Relaxed crystal structures

Pt2MnSi (Cmcm), relaxed in r2SCAN:
{"group": "Cmcm", "cell": {"a": 3.401, "b": 10.107, "c": 6.941}, "sites": [["Pt", "8f", 0, 0.1341, 0.0421], ["Mn", "4c", 0, 0.4662, 0.25], ["Si", "4c", 0, 0.7389, 0.25]]}

ScMnPt2 (Pmmm), relaxed in r2SCAN:
{"group": "Pmmm", "cell": {"a": 3.211, "b": 3.455, "c": 5.87}, "sites": [["Sc", "1a", 0, 0, 0], ["Mn", "1c", 0, 0, 0.5], ["Pt", "2t", 0.5, 0.5, 0.2594]]}

Pt2MnSi (Pnma), relaxed in r2SCAN:
{"group": "Pnma", "cell": {"a": 6.435, "b": 6.943, "c": 5.453}, "sites": [["Mn", "4c", 0.0205, 0.25, 0.1637], ["Pt", "8d", 0.2073, 0.0485, 0.5722], ["Si", "4c", 0.3896, 0.25, 0.8677]]}
